Relaxed crystal structures

LuBiS3 (Pnma), relaxed in r2SCAN:
{"group": "Pnma", "cell": {"a": 10.906, "b": 3.77, "c": 11.258}, "sites": [["Lu", "4c", 0.68, 0.75, 0.4943], ["Bi", "4c", 0.5216, 0.25, 0.1989], ["S", "4c", 0.6331, 0.75, 0.0568], ["S", "4c", 0.7197, 0.25, 0.3267], ["S", "4c", 0.454, 0.75, 0.3821]]}

BaSrLuBiO6 (P21), relaxed in r2SCAN:
{"group": "P2_1", "cell": {"a": 5.965, "b": 5.977, "c": 10.321, "beta": 125.2}, "sites": [["Sr", "2a", 0.2535, 0.035, 0.5002], ["Ba", "2a", 0.743, 0.9872, -0.0003], ["Lu", "2a", -0.0043, 0.0055, 0.7458], ["Bi", "2a", 0.5065, 0.0043, 0.2553], ["O", "2a", 0.202, 0.0095, 0.0068], ["O", "2a", 0.8244, 0.9812, 0.4961], ["O", "2a", 0.2517, 0.7204, 0.7762], ["O", "2a", 0.7283, 0.2874, 0.7059], ["O", "2a", 0.3115, 0.2287, 0.7772], ["O", "2a", 0.6705, 0.7778, 0.7059]]}
